Relaxed structures from a DFT study of a vacancy of Se beside a vacancy of Se in the same plane in free-standing monolayer 1T-PtSe2

They can include metastable forms and reference structures, such as a clean host or a free molecule. Learned potentials proposed many of the starting structures, and made any amorphous part.

A slab (Pt25Se48, charge +2), relaxed in r2SCAN+rVV10:
73
Lattice="18.4222 0 0 -9.2111 15.9541 0 0 0 19" pbc="T T F"
Se 0.026 4.272 8.088
Se 1.845 1.038 8.165
Se 16.654 1.026 8.206
Se 5.528 1.067 8.222
Se 9.217 1.073 8.239
Se 12.919 1.078 8.2
Se 3.657 4.242 8.243
Se 11.045 4.263 8.23
Se 14.739 4.338 8.201
Se 1.815 7.435 8.239
Se 12.895 7.445 8.25
Se -1.864 7.465 8.159
Se -3.691 10.643 8.215
Se 0.001 10.642 8.219
Se 11.04 10.632 8.246
Se -5.528 13.823 8.218
Se -1.837 13.833 8.238
Se 1.852 13.832 8.239
Se 5.528 13.821 8.232
Se 7.351 4.253 8.257
Se 5.491 7.428 8.274
Se 9.192 7.436 8.26
Se 3.673 10.629 8.256
Se 7.349 10.631 8.26
Se 9.207 13.831 8.254
Pt -1.817 3.21 9.256
Pt 1.796 3.159 9.44
Pt -0.05 6.361 9.436
Pt 0.026 0.002 9.499
Pt 11.075 0.015 9.545
Pt 14.778 0.012 9.515
Pt 12.923 3.223 9.513
Pt -3.673 6.407 9.492
Pt -1.848 9.576 9.524
Pt 12.893 9.564 9.548
Pt -3.686 12.765 9.549
Pt -5.529 15.951 9.528
Pt 7.372 0.006 9.557
Pt 5.491 3.191 9.557
Pt 9.211 3.193 9.57
Pt 3.634 6.356 9.561
Pt 7.348 6.372 9.593
Pt 11.062 6.39 9.561
Pt 1.822 9.547 9.553
Pt 5.505 9.564 9.592
Pt 9.2 9.569 9.582
Pt 0.004 12.767 9.555
Pt 3.684 12.767 9.571
Pt 7.378 12.772 9.564
Pt 11.041 12.77 9.551
Se 14.89 2.219 10.729
Se 3.588 2.122 10.847
Se 1.689 5.234 10.814
Se -0.055 8.434 10.842
Se 7.346 2.139 10.877
Se 11.097 2.15 10.858
Se 5.48 5.312 10.902
Se 9.221 5.328 10.89
Se 12.956 5.334 10.87
Se -3.656 8.49 10.869
Se 3.653 8.478 10.901
Se 7.358 8.506 10.912
Se 11.052 8.511 10.902
Se -5.537 11.696 10.861
Se -1.844 11.693 10.871
Se 1.838 11.678 10.877
Se 5.537 11.707 10.892
Se 9.21 11.701 10.904
Se -7.373 14.927 10.875
Se -3.692 14.895 10.873
Se 0.018 14.904 10.874
Se 3.723 14.922 10.859
Se 7.41 14.939 10.875

A slab (Pt25Se48, charge +2, net moment 2 μB), relaxed in r2SCAN+rVV10:
73
Lattice="18.4222 0 0 -9.2111 15.9541 0 0 0 19" pbc="T T F"
Se 0.007 4.259 8.097
Se 1.843 1.053 8.183
Se 5.528 1.064 8.227
Se 9.215 1.068 8.245
Se 12.909 1.072 8.209
Se 16.621 1.059 8.208
Se 3.653 4.243 8.241
Se 11.055 4.255 8.235
Se 14.748 4.295 8.207
Se 1.815 7.427 8.239
Se 12.887 7.447 8.236
Se -1.853 7.451 8.184
Se -3.685 10.644 8.221
Se -0.001 10.639 8.227
Se 11.048 10.634 8.238
Se -5.521 13.823 8.221
Se -1.837 13.831 8.245
Se 1.847 13.83 8.245
Se 5.528 13.832 8.237
Se 9.208 13.821 8.238
Se 7.358 4.251 8.254
Se 5.505 7.435 8.262
Se 9.201 7.437 8.255
Se 3.675 10.632 8.254
Se 7.356 10.635 8.256
Pt -1.825 3.207 9.31
Pt 0.019 0.039 9.507
Pt 3.681 -0.001 9.535
Pt 14.77 0.021 9.526
Pt 1.793 3.16 9.457
Pt 12.926 3.211 9.525
Pt -3.647 6.38 9.506
Pt -0.05 6.354 9.457
Pt -1.846 9.571 9.536
Pt 12.897 9.563 9.549
Pt 11.045 12.77 9.549
Pt 7.37 0.005 9.565
Pt 11.069 0.01 9.556
Pt 5.494 3.195 9.553
Pt 9.214 3.192 9.571
Pt 3.636 6.354 9.557
Pt 7.355 6.373 9.585
Pt 11.071 6.385 9.563
Pt 1.829 9.544 9.552
Pt 5.512 9.568 9.585
Pt 9.207 9.572 9.571
Pt -3.685 12.763 9.557
Pt 0.004 12.763 9.565
Pt 3.687 12.768 9.572
Pt 7.38 12.78 9.565
Se 3.594 2.129 10.846
Se 14.873 2.209 10.789
Se 1.71 5.243 10.835
Se -0.044 8.431 10.846
Se -7.393 14.931 10.849
Se 7.345 2.143 10.879
Se 11.092 2.147 10.867
Se 5.486 5.317 10.894
Se 9.224 5.328 10.891
Se 12.962 5.327 10.871
Se -3.662 8.468 10.85
Se 3.663 8.477 10.893
Se 7.366 8.509 10.903
Se 11.056 8.509 10.895
Se -5.538 11.693 10.867
Se -1.846 11.69 10.882
Se 1.843 11.673 10.879
Se 5.541 11.709 10.893
Se 9.212 11.703 10.896
Se -3.695 14.893 10.881
Se 0.013 14.899 10.885
Se 3.721 14.917 10.868
Se 7.411 14.949 10.871

A slab (Pt25Se48), relaxed in r2SCAN+rVV10:
73
Lattice="18.4222 0 0 -9.2111 15.9541 0 0 0 19" pbc="T T F"
Se 0.005 4.259 8.037
Se 1.839 1.036 8.132
Se -1.869 7.458 8.132
Se 5.531 1.073 8.204
Se 9.226 1.083 8.236
Se 12.929 1.085 8.211
Se 16.645 1.062 8.188
Se 3.657 4.252 8.215
Se 14.766 4.313 8.187
Se 1.824 7.427 8.214
Se 12.857 7.463 8.231
Se -3.703 10.639 8.209
Se 0.009 10.638 8.205
Se -5.534 13.812 8.21
Se -1.835 13.833 8.217
Se 1.865 13.833 8.237
Se 9.205 13.789 8.234
Se 7.36 4.265 8.281
Se 11.058 4.27 8.258
Se 5.513 7.44 8.31
Se 9.187 7.44 8.317
Se 3.688 10.628 8.282
Se 7.35 10.623 8.318
Se 11.029 10.625 8.274
Se 5.541 13.827 8.261
Pt -1.783 3.229 9.284
Pt 1.748 3.136 9.408
Pt -0.096 6.33 9.407
Pt 0.034 0.05 9.475
Pt 3.677 0.001 9.5
Pt 7.372 0.009 9.539
Pt 11.082 0.019 9.544
Pt 14.793 0.039 9.525
Pt 12.954 3.223 9.524
Pt -3.628 6.388 9.473
Pt -1.847 9.567 9.5
Pt -3.684 12.765 9.536
Pt 0.007 12.764 9.54
Pt 5.474 3.187 9.551
Pt 9.218 3.196 9.584
Pt 3.599 6.334 9.572
Pt 7.345 6.369 9.638
Pt 11.082 6.383 9.6
Pt 1.811 9.532 9.552
Pt -5.518 9.56 9.567
Pt 5.502 9.562 9.638
Pt 9.205 9.571 9.633
Pt -7.377 12.781 9.568
Pt 3.691 12.771 9.586
Pt 7.383 12.791 9.602
Se 3.565 2.12 10.816
Se 14.903 2.226 10.778
Se 1.661 5.216 10.802
Se -0.068 8.413 10.817
Se -3.639 8.475 10.849
Se -1.839 11.689 10.849
Se -7.376 14.95 10.849
Se -3.692 14.9 10.85
Se 7.34 2.13 10.872
Se 11.107 2.146 10.865
Se 5.455 5.292 10.91
Se 9.226 5.312 10.929
Se 12.998 5.33 10.87
Se 3.624 8.464 10.91
Se 11.077 8.508 10.928
Se -5.519 11.706 10.873
Se 1.829 11.676 10.873
Se 5.527 11.719 10.93
Se 9.22 11.723 10.928
Se 0.015 14.901 10.859
Se 3.726 14.932 10.865
Se 7.429 14.978 10.872
Se 7.354 8.502 10.963

A slab (Pt25Se48, net moment 2 μB), relaxed in r2SCAN+rVV10:
73
Lattice="18.4222 0 0 -9.2111 15.9541 0 0 0 19" pbc="T T F"
Se 0.014 4.259 8.079
Se 3.767 4.319 8.135
Se -1.873 7.466 8.134
Se 16.664 1.042 8.232
Se 1.811 1.055 8.21
Se 5.52 1.076 8.213
Se 9.221 1.086 8.229
Se 12.926 1.088 8.208
Se 11.056 4.271 8.239
Se 14.742 4.336 8.199
Se 1.823 7.438 8.205
Se 12.866 7.464 8.221
Se -3.703 10.648 8.204
Se 0 10.647 8.191
Se 11.039 10.622 8.249
Se 9.2 13.707 8.182
Se -5.539 13.828 8.22
Se -1.844 13.841 8.214
Se 1.857 13.839 8.222
Se 5.534 13.828 8.246
Se 7.378 4.264 8.253
Se 5.52 7.447 8.264
Se 9.199 7.439 8.272
Se 3.684 10.632 8.254
Se 7.355 10.616 8.27
Pt -1.828 3.257 9.284
Pt 1.777 3.187 9.449
Pt -0.073 6.359 9.406
Pt 3.673 0.01 9.528
Pt 7.368 0.014 9.538
Pt 11.076 0.02 9.536
Pt 14.785 0.029 9.53
Pt 5.495 3.203 9.533
Pt 12.932 3.227 9.52
Pt -3.651 6.401 9.473
Pt 3.634 6.37 9.534
Pt 1.813 9.545 9.533
Pt -1.849 9.578 9.496
Pt -3.688 12.772 9.536
Pt 0.002 12.771 9.53
Pt -9.197 15.933 9.516
Pt 9.219 3.198 9.571
Pt 7.355 6.376 9.595
Pt 11.075 6.39 9.573
Pt -5.517 9.562 9.555
Pt 5.506 9.565 9.599
Pt 9.207 9.567 9.594
Pt 3.684 12.772 9.567
Pt 7.371 12.759 9.571
Pt 11.044 12.765 9.555
Se 3.595 2.157 10.811
Se 14.883 2.226 10.766
Se 1.708 5.269 10.783
Se -0.062 8.438 10.814
Se -1.839 11.697 10.845
Se 7.346 2.137 10.87
Se 11.101 2.144 10.862
Se 5.474 5.316 10.877
Se 9.224 5.324 10.901
Se 12.974 5.339 10.869
Se -3.638 8.486 10.852
Se 3.631 8.482 10.892
Se 7.355 8.507 10.921
Se 11.069 8.511 10.905
Se -5.52 11.701 10.868
Se 1.827 11.681 10.857
Se 5.519 11.714 10.908
Se 9.212 11.702 10.903
Se -7.377 14.914 10.859
Se -3.686 14.902 10.858
Se 0.014 14.904 10.853
Se 3.713 14.923 10.858
Se 7.404 14.916 10.869

A slab (Pt25Se48, charge +1, net moment 1 μB), relaxed in r2SCAN+rVV10:
73
Lattice="18.4222 0 0 -9.2111 15.9541 0 0 0 19" pbc="T T F"
Se 0.013 4.264 8.069
Se 1.844 1.035 8.156
Se 16.654 1.046 8.21
Se 5.529 1.068 8.216
Se 9.222 1.077 8.239
Se 12.926 1.083 8.211
Se 3.653 4.243 8.231
Se 11.054 4.266 8.246
Se 14.755 4.331 8.209
Se 1.814 7.429 8.229
Se -1.868 7.462 8.156
Se 12.876 7.457 8.241
Se -3.695 10.642 8.218
Se 0.003 10.64 8.216
Se -5.528 13.818 8.219
Se -1.836 13.832 8.232
Se 1.858 13.833 8.239
Se 5.535 13.827 8.248
Se 9.21 13.808 8.243
Se 7.355 4.256 8.266
Se 5.498 7.431 8.287
Se 9.191 7.437 8.283
Se 3.678 10.628 8.266
Se 7.35 10.627 8.283
Se 11.037 10.629 8.259
Pt -1.803 3.22 9.286
Pt 1.773 3.146 9.431
Pt -0.073 6.346 9.43
Pt 0.033 0.022 9.495
Pt 11.079 0.017 9.548
Pt 14.787 0.025 9.526
Pt 12.937 3.224 9.526
Pt -3.653 6.401 9.494
Pt -1.847 9.573 9.52
Pt -3.684 12.765 9.549
Pt -5.53 15.952 9.52
Pt 7.373 0.007 9.551
Pt 5.483 3.189 9.554
Pt 9.215 3.194 9.576
Pt 3.616 6.344 9.564
Pt 7.346 6.37 9.609
Pt 11.071 6.388 9.579
Pt 1.817 9.539 9.553
Pt -5.523 9.564 9.561
Pt 5.504 9.562 9.609
Pt 9.203 9.57 9.603
Pt -7.377 12.775 9.562
Pt 0.007 12.766 9.551
Pt 3.688 12.769 9.577
Pt 7.381 12.78 9.581
Se 3.579 2.121 10.837
Se 14.894 2.221 10.763
Se 1.677 5.226 10.815
Se -0.059 8.425 10.836
Se 7.343 2.136 10.875
Se 11.099 2.148 10.863
Se 5.469 5.303 10.903
Se 9.221 5.322 10.906
Se 12.971 5.334 10.877
Se -3.65 8.487 10.867
Se 3.641 8.47 10.902
Se 7.356 8.503 10.931
Se 11.062 8.511 10.913
Se -5.528 11.701 10.872
Se -1.84 11.693 10.867
Se 1.836 11.676 10.875
Se 5.534 11.71 10.907
Se 9.215 11.709 10.914
Se -7.371 14.933 10.868
Se -3.69 14.898 10.867
Se 0.017 14.903 10.87
Se 3.724 14.925 10.864
Se 7.42 14.952 10.878

A slab (Pt25Se48, charge +2), relaxed in HSE06:
73
Lattice="18.4601 0 0 -9.23 15.9869 0 0 0 19" pbc="T T F"
Se 0.032 4.281 8.114
Se 1.852 1.038 8.195
Se 16.691 1.016 8.227
Se 12.943 1.077 8.227
Se 14.763 4.354 8.226
Se -1.867 7.48 8.193
Se 5.543 1.068 8.257
Se 9.237 1.073 8.27
Se 3.671 4.249 8.268
Se 7.371 4.259 8.279
Se 11.066 4.271 8.255
Se 5.514 7.447 8.286
Se 1.824 7.451 8.267
Se 9.22 7.453 8.275
Se 12.928 7.46 8.28
Se 3.683 10.65 8.279
Se -3.694 10.664 8.253
Se 0.004 10.662 8.256
Se 7.372 10.653 8.275
Se 11.072 10.656 8.27
Se 5.541 13.843 8.256
Se -5.534 13.851 8.254
Se -1.84 13.859 8.276
Se 1.856 13.858 8.27
Se 9.232 13.861 8.281
Pt -1.824 3.21 9.262
Pt 1.815 3.176 9.443
Pt -0.033 6.378 9.441
Pt 14.806 0.004 9.517
Pt 12.945 3.228 9.517
Pt -3.691 6.422 9.504
Pt -1.848 9.593 9.54
Pt -9.205 15.974 9.506
Pt -5.539 15.984 9.541
Pt 7.389 0.005 9.57
Pt 11.098 0.013 9.554
Pt 5.513 3.198 9.564
Pt 9.232 3.199 9.576
Pt 3.662 6.377 9.56
Pt 7.373 6.388 9.587
Pt 11.082 6.404 9.564
Pt 1.834 9.57 9.563
Pt 5.526 9.586 9.587
Pt 9.225 9.589 9.577
Pt 12.922 9.586 9.561
Pt -3.69 12.79 9.566
Pt 0.007 12.791 9.57
Pt 3.695 12.791 9.576
Pt 7.395 12.79 9.564
Pt 11.071 12.792 9.562
Se 14.918 2.218 10.697
Se 3.605 2.131 10.832
Se 11.118 2.153 10.844
Se 1.72 5.257 10.785
Se -0.044 8.45 10.83
Se 3.732 14.948 10.844
Se 7.364 2.145 10.865
Se 5.505 5.332 10.88
Se 9.241 5.343 10.87
Se 12.975 5.344 10.852
Se -3.666 8.507 10.862
Se 3.678 8.497 10.88
Se 7.382 8.525 10.886
Se 11.073 8.53 10.885
Se -5.548 11.718 10.853
Se -1.844 11.715 10.866
Se 1.848 11.7 10.865
Se 5.555 11.727 10.871
Se 9.231 11.719 10.885
Se -3.698 14.927 10.866
Se 0.02 14.933 10.865
Se -7.386 14.953 10.863
Se 7.424 14.959 10.853

A slab (Pt25Se48, charge +2, net moment 2 μB), relaxed in HSE06:
73
Lattice="18.4601 0 0 -9.23 15.9869 0 0 0 19" pbc="T T F"
Se 0.013 4.271 8.121
Se 1.852 1.063 8.21
Se 12.933 1.072 8.226
Se 16.652 1.06 8.219
Se 14.781 4.299 8.218
Se -1.846 7.468 8.21
Se -3.687 10.667 8.245
Se -5.527 13.855 8.245
Se 5.547 1.068 8.253
Se 9.237 1.071 8.269
Se 3.669 4.254 8.263
Se 7.38 4.263 8.273
Se 11.079 4.266 8.252
Se 1.826 7.445 8.263
Se 5.529 7.455 8.277
Se 9.226 7.455 8.27
Se 12.914 7.466 8.251
Se 0.006 10.664 8.253
Se 3.689 10.655 8.273
Se 7.377 10.657 8.27
Se 11.076 10.658 8.256
Se 9.231 13.846 8.251
Se -1.836 13.861 8.273
Se 1.854 13.859 8.269
Se 5.542 13.857 8.253
Pt -1.832 3.207 9.31
Pt 0.019 0.029 9.499
Pt 3.694 0.002 9.538
Pt 14.799 0.015 9.518
Pt 1.816 3.18 9.461
Pt 12.95 3.217 9.518
Pt -3.658 6.397 9.498
Pt -0.03 6.377 9.461
Pt -5.535 9.587 9.547
Pt -1.843 9.593 9.538
Pt -7.387 12.795 9.547
Pt 7.39 0.006 9.569
Pt 11.094 0.011 9.557
Pt 5.518 3.205 9.554
Pt 9.237 3.201 9.57
Pt 3.662 6.378 9.554
Pt 7.38 6.391 9.581
Pt 11.092 6.401 9.558
Pt 1.843 9.571 9.554
Pt 5.533 9.591 9.581
Pt 9.23 9.593 9.567
Pt -3.689 12.791 9.56
Pt 0.008 12.791 9.569
Pt 3.699 12.794 9.571
Pt 7.397 12.801 9.559
Se 3.613 2.14 10.825
Se 11.118 2.155 10.844
Se 14.9 2.208 10.751
Se 1.741 5.268 10.812
Se 12.988 5.341 10.839
Se -3.668 8.485 10.822
Se -0.032 8.454 10.825
Se -5.547 11.718 10.845
Se 3.733 14.946 10.844
Se -7.408 14.962 10.822
Se 7.427 14.973 10.839
Se 7.367 2.151 10.859
Se 5.511 5.335 10.87
Se 9.248 5.342 10.868
Se 3.683 8.5 10.871
Se 7.388 8.529 10.879
Se 11.08 8.529 10.869
Se -1.845 11.715 10.863
Se 1.855 11.7 10.859
Se 5.558 11.733 10.868
Se 9.234 11.726 10.87
Se -3.699 14.926 10.863
Se 0.018 14.931 10.867

A slab (Pt25Se48, charge +1, net moment 1 μB), relaxed in HSE06:
73
Lattice="18.4601 0 0 -9.23 15.9869 0 0 0 19" pbc="T T F"
Se 0.017 4.275 8.093
Se 1.849 1.036 8.186
Se 16.693 1.032 8.227
Se 5.541 1.07 8.247
Se 12.947 1.083 8.226
Se 14.775 4.352 8.228
Se -1.873 7.482 8.187
Se 0.002 10.662 8.246
Se 9.238 1.079 8.262
Se 3.661 4.249 8.257
Se 7.369 4.265 8.287
Se 11.07 4.279 8.266
Se 1.816 7.444 8.256
Se 5.512 7.448 8.302
Se 9.21 7.455 8.301
Se 12.897 7.479 8.264
Se 3.684 10.647 8.286
Se 7.368 10.647 8.301
Se -3.703 10.665 8.253
Se 11.061 10.651 8.285
Se -5.539 13.846 8.253
Se 5.546 13.847 8.265
Se 9.232 13.829 8.263
Se -1.841 13.86 8.264
Se 1.859 13.859 8.262
Pt -1.819 3.215 9.279
Pt 1.789 3.16 9.436
Pt -0.062 6.368 9.436
Pt 0.032 0.007 9.5
Pt 3.688 -0.002 9.53
Pt 11.099 0.016 9.546
Pt 14.812 0.016 9.518
Pt 12.956 3.231 9.519
Pt -3.673 6.422 9.502
Pt -1.851 9.593 9.531
Pt 7.388 0.008 9.558
Pt 5.499 3.196 9.559
Pt 9.232 3.202 9.576
Pt 3.634 6.363 9.563
Pt 7.363 6.386 9.605
Pt 11.087 6.403 9.58
Pt -5.536 9.588 9.572
Pt 1.824 9.562 9.558
Pt 5.518 9.582 9.605
Pt 9.222 9.59 9.603
Pt -7.389 12.797 9.572
Pt -3.691 12.792 9.561
Pt 0.006 12.792 9.558
Pt 3.695 12.792 9.575
Pt 7.395 12.799 9.579
Se 14.915 2.219 10.718
Se 3.593 2.128 10.822
Se 11.12 2.153 10.839
Se 1.697 5.245 10.794
Se -0.054 8.446 10.822
Se 3.731 14.952 10.838
Se 7.359 2.143 10.857
Se 5.485 5.32 10.881
Se 9.237 5.335 10.884
Se 12.987 5.345 10.854
Se -3.662 8.509 10.856
Se 3.656 8.489 10.88
Se 7.371 8.522 10.907
Se 11.08 8.529 10.896
Se -5.54 11.726 10.863
Se -1.841 11.718 10.856
Se 1.842 11.7 10.856
Se 5.545 11.731 10.883
Se 9.232 11.73 10.895
Se -3.697 14.931 10.856
Se 0.019 14.934 10.852
Se -7.386 14.96 10.855
Se 7.429 14.973 10.853

A slab (Pt25Se48, net moment 2 μB), relaxed in HSE06:
73
Lattice="18.4601 0 0 -9.23 15.9869 0 0 0 19" pbc="T T F"
Se 0.011 4.261 8.115
Se 3.797 4.332 8.144
Se 1.819 1.053 8.245
Se 5.534 1.073 8.236
Se 9.237 1.083 8.244
Se 12.945 1.086 8.221
Se 14.745 4.355 8.214
Se 1.822 7.445 8.231
Se -1.879 7.475 8.166
Se 12.896 7.476 8.245
Se -3.708 10.662 8.233
Se 0 10.662 8.214
Se 9.226 13.719 8.194
Se -5.547 13.851 8.247
Se -1.848 13.863 8.237
Se 1.858 13.863 8.236
Se 16.702 1.045 8.261
Se 7.396 4.27 8.262
Se 11.069 4.28 8.251
Se 5.538 7.464 8.268
Se 9.224 7.455 8.278
Se 3.692 10.649 8.263
Se 7.375 10.635 8.277
Se 11.07 10.638 8.266
Se 5.549 13.852 8.258
Pt -1.865 3.265 9.286
Pt -0.054 6.374 9.413
Pt 3.684 0.005 9.533
Pt 7.385 0.008 9.537
Pt 11.095 0.014 9.53
Pt 14.81 0.021 9.522
Pt 1.802 3.197 9.454
Pt 5.52 3.208 9.529
Pt 12.941 3.23 9.514
Pt -3.677 6.414 9.482
Pt 3.66 6.388 9.524
Pt -1.851 9.592 9.504
Pt 1.824 9.565 9.53
Pt -3.693 12.793 9.541
Pt 0.004 12.792 9.528
Pt 9.246 15.955 9.523
Pt 9.235 3.201 9.564
Pt 7.375 6.39 9.579
Pt 11.09 6.401 9.567
Pt -5.527 9.581 9.561
Pt 5.523 9.585 9.584
Pt 9.228 9.584 9.582
Pt 3.693 12.793 9.555
Pt 7.387 12.777 9.561
Pt 11.073 12.781 9.555
Se 14.891 2.225 10.727
Se 7.367 2.136 10.846
Se 11.116 2.141 10.835
Se 3.621 2.161 10.789
Se 1.742 5.291 10.757
Se 5.497 5.331 10.844
Se 12.982 5.345 10.848
Se -3.647 8.503 10.842
Se -0.051 8.458 10.798
Se -1.838 11.716 10.827
Se 1.836 11.702 10.828
Se -7.387 14.93 10.839
Se -3.687 14.927 10.84
Se 0.016 14.928 10.828
Se 3.718 14.945 10.827
Se 7.412 14.933 10.84
Se 9.239 5.334 10.869
Se 3.652 8.505 10.864
Se 7.373 8.523 10.885
Se 11.087 8.526 10.881
Se -5.528 11.72 10.852
Se 5.53 11.731 10.876
Se 9.23 11.719 10.874

A slab (Pt25Se48), relaxed in HSE06:
73
Lattice="18.4601 0 0 -9.23 15.9869 0 0 0 19" pbc="T T F"
Se 0.008 4.268 8.061
Se 1.848 1.038 8.164
Se 5.545 1.074 8.236
Se 12.953 1.087 8.233
Se 16.685 1.059 8.213
Se 3.664 4.255 8.239
Se 14.793 4.332 8.212
Se 1.823 7.443 8.239
Se -1.873 7.48 8.162
Se -3.709 10.665 8.244
Se 0.009 10.663 8.235
Se -5.542 13.843 8.244
Se 9.245 1.086 8.263
Se 7.376 4.274 8.304
Se 11.079 4.283 8.283
Se 5.527 7.457 8.326
Se 9.208 7.458 8.338
Se 12.882 7.484 8.257
Se 3.695 10.649 8.302
Se 7.368 10.645 8.336
Se 11.055 10.649 8.301
Se 9.229 13.813 8.255
Se -1.838 13.863 8.251
Se 1.868 13.862 8.263
Se 5.554 13.854 8.281
Pt -1.794 3.229 9.288
Pt 1.763 3.147 9.417
Pt -0.089 6.35 9.415
Pt 0.036 0.04 9.482
Pt 3.686 0.002 9.512
Pt 7.389 0.01 9.549
Pt 11.105 0.02 9.548
Pt 14.822 0.035 9.524
Pt 12.976 3.232 9.524
Pt -3.643 6.41 9.483
Pt -1.849 9.589 9.51
Pt -3.69 12.793 9.549
Pt 0.009 12.792 9.548
Pt 5.49 3.195 9.556
Pt 9.237 3.205 9.587
Pt 3.613 6.351 9.568
Pt 7.362 6.385 9.636
Pt 11.101 6.4 9.603
Pt -5.529 9.585 9.578
Pt 1.818 9.555 9.555
Pt 5.516 9.582 9.635
Pt 9.225 9.593 9.633
Pt -7.388 12.806 9.577
Pt 3.7 12.797 9.585
Pt 7.399 12.814 9.601
Se 14.928 2.227 10.746
Se 3.58 2.127 10.805
Se 11.13 2.153 10.844
Se 1.678 5.236 10.785
Se -0.063 8.435 10.803
Se -3.647 8.498 10.838
Se -1.839 11.716 10.839
Se -3.697 14.934 10.84
Se 0.019 14.934 10.845
Se -7.388 14.979 10.838
Se 3.736 14.961 10.843
Se 7.358 2.139 10.856
Se 5.469 5.308 10.887
Se 9.244 5.327 10.909
Se 13.018 5.343 10.854
Se 3.638 8.481 10.886
Se 7.37 8.522 10.939
Se 11.097 8.528 10.911
Se -5.53 11.732 10.863
Se 1.838 11.7 10.854
Se 5.541 11.741 10.907
Se 9.239 11.747 10.91
Se 7.441 15.002 10.853

A slab (Pt25Se48, charge -1, net moment 1 μB), relaxed in r2SCAN+rVV10:
73
Lattice="18.4222 0 0 -9.2111 15.9541 0 0 0 19" pbc="T T F"
Se -0.004 4.264 8.062
Se 3.762 4.321 8.128
Se -1.873 7.468 8.136
Se 16.657 1.049 8.225
Se 1.802 1.054 8.178
Se 5.52 1.082 8.202
Se 9.225 1.092 8.23
Se 12.932 1.09 8.218
Se 14.752 4.327 8.187
Se 1.833 7.444 8.19
Se 12.854 7.473 8.221
Se -3.706 10.648 8.206
Se 0.002 10.649 8.188
Se 9.197 13.682 8.166
Se -5.544 13.825 8.213
Se -1.843 13.844 8.207
Se 1.861 13.842 8.222
Se 7.383 4.268 8.264
Se 11.063 4.271 8.256
Se 5.533 7.45 8.276
Se 9.198 7.438 8.296
Se 3.692 10.633 8.261
Se 7.357 10.61 8.286
Se 11.039 10.616 8.259
Se 5.538 13.827 8.252
Pt -1.801 3.239 9.299
Pt 1.748 3.179 9.418
Pt -0.089 6.353 9.404
Pt 0.01 -0.001 9.494
Pt 3.664 0.016 9.507
Pt 7.366 0.018 9.531
Pt 11.079 0.022 9.539
Pt 14.791 0.031 9.535
Pt 5.484 3.202 9.533
Pt 12.954 3.223 9.533
Pt -3.629 6.401 9.478
Pt 3.619 6.361 9.538
Pt 1.811 9.544 9.531
Pt -1.847 9.58 9.495
Pt -3.69 12.776 9.531
Pt 0.003 12.774 9.526
Pt 9.224 3.2 9.581
Pt 7.354 6.374 9.614
Pt 11.087 6.386 9.592
Pt -5.512 9.563 9.566
Pt 5.506 9.564 9.613
Pt 9.21 9.567 9.611
Pt 3.686 12.773 9.57
Pt 7.372 12.765 9.581
Pt 11.043 12.774 9.559
Se 3.572 2.155 10.794
Se 14.892 2.218 10.791
Se 1.697 5.256 10.774
Se -0.06 8.438 10.808
Se -1.839 11.704 10.842
Se -7.382 14.931 10.844
Se -3.693 14.91 10.846
Se 0.01 14.906 10.849
Se 7.342 2.134 10.87
Se 11.106 2.141 10.872
Se 5.462 5.308 10.881
Se 9.228 5.317 10.92
Se 12.998 5.336 10.872
Se -3.629 8.485 10.853
Se 3.619 8.477 10.894
Se 7.353 8.507 10.938
Se 11.078 8.511 10.917
Se -5.515 11.71 10.873
Se 1.823 11.684 10.856
Se 5.515 11.719 10.922
Se 9.215 11.713 10.908
Se 3.712 14.923 10.864
Se 7.416 14.929 10.864

A slab (Pt25Se48, charge -1, net moment 3 μB), relaxed in r2SCAN+rVV10:
73
Lattice="18.4222 0 0 -9.2111 15.9541 0 0 0 19" pbc="T T F"
Se -0.008 4.254 8.115
Se 3.781 4.319 8.104
Se 1.945 7.505 8.103
Se 1.807 1.044 8.204
Se 16.668 1.015 8.245
Se 5.521 1.069 8.191
Se 9.223 1.081 8.21
Se 12.932 1.088 8.214
Se 7.383 4.267 8.227
Se 11.055 4.272 8.235
Se 14.732 4.361 8.237
Se -1.879 7.431 8.199
Se 5.541 7.458 8.222
Se 9.198 7.452 8.245
Se 12.793 7.501 8.181
Se -3.699 10.635 8.217
Se -0.001 10.636 8.19
Se 7.365 10.629 8.246
Se 11.042 10.634 8.243
Se 3.7 10.65 8.228
Se 9.205 13.714 8.182
Se -5.538 13.822 8.219
Se -1.843 13.831 8.202
Se 1.861 13.835 8.211
Se 5.541 13.828 8.238
Pt -1.842 3.2 9.298
Pt 1.789 3.181 9.434
Pt -0.039 6.348 9.432
Pt 3.677 0.009 9.518
Pt 7.37 0.009 9.52
Pt 11.073 0.016 9.527
Pt 14.78 0.015 9.538
Pt 5.502 3.2 9.508
Pt 12.925 3.226 9.534
Pt 3.665 6.375 9.494
Pt 14.714 6.416 9.508
Pt -1.841 9.568 9.514
Pt 1.835 9.553 9.507
Pt -3.684 12.767 9.534
Pt 0.005 12.766 9.519
Pt 9.226 15.922 9.517
Pt 9.216 3.195 9.555
Pt 7.358 6.38 9.566
Pt 11.05 6.394 9.562
Pt -5.524 9.569 9.558
Pt 5.517 9.571 9.567
Pt 9.207 9.574 9.576
Pt -7.374 12.772 9.56
Pt 3.688 12.773 9.556
Pt 7.374 12.761 9.565
Se 1.765 5.279 10.746
Se 7.346 2.13 10.85
Se 3.612 2.157 10.794
Se 14.86 2.205 10.782
Se -0.014 8.437 10.791
Se -1.831 11.703 10.846
Se 1.83 11.685 10.85
Se -3.678 14.903 10.847
Se 0.011 14.901 10.839
Se 11.082 2.134 10.86
Se 5.483 5.309 10.855
Se 9.214 5.313 10.892
Se 12.924 5.344 10.873
Se -3.656 8.502 10.865
Se 3.651 8.483 10.854
Se 7.355 8.505 10.894
Se 11.055 8.513 10.896
Se -5.516 11.709 10.874
Se 5.52 11.711 10.894
Se 9.213 11.704 10.897
Se -7.362 14.921 10.869
Se 3.7 14.92 10.862
Se 7.402 14.908 10.877
